Relaxed crystal structures

BaSeO4 (Pnma), relaxed in r2SCAN:
{"group": "Pnma", "cell": {"a": 9.043, "b": 5.694, "c": 7.383}, "sites": [["Ba", "4c", 0.1819, 0.25, 0.1583], ["Se", "4c", 0.0649, 0.25, 0.6847], ["O", "4c", 0.9017, 0.25, 0.5891], ["O", "4c", 0.2022, 0.25, 0.5388], ["O", "8d", 0.0808, 0.0158, 0.8157]]}

Cd4OS3 (I-42m), relaxed in r2SCAN:
{"group": "I-42m", "cell": {"a": 5.685, "c": 11.245}, "sites": [["Cd", "8i", 0.2246, 0.2246, 0.1146], ["O", "2a", 0, 0, 0], ["S", "2b", 0, 0, 0.5], ["S", "4d", 0, 0.5, 0.25]]}
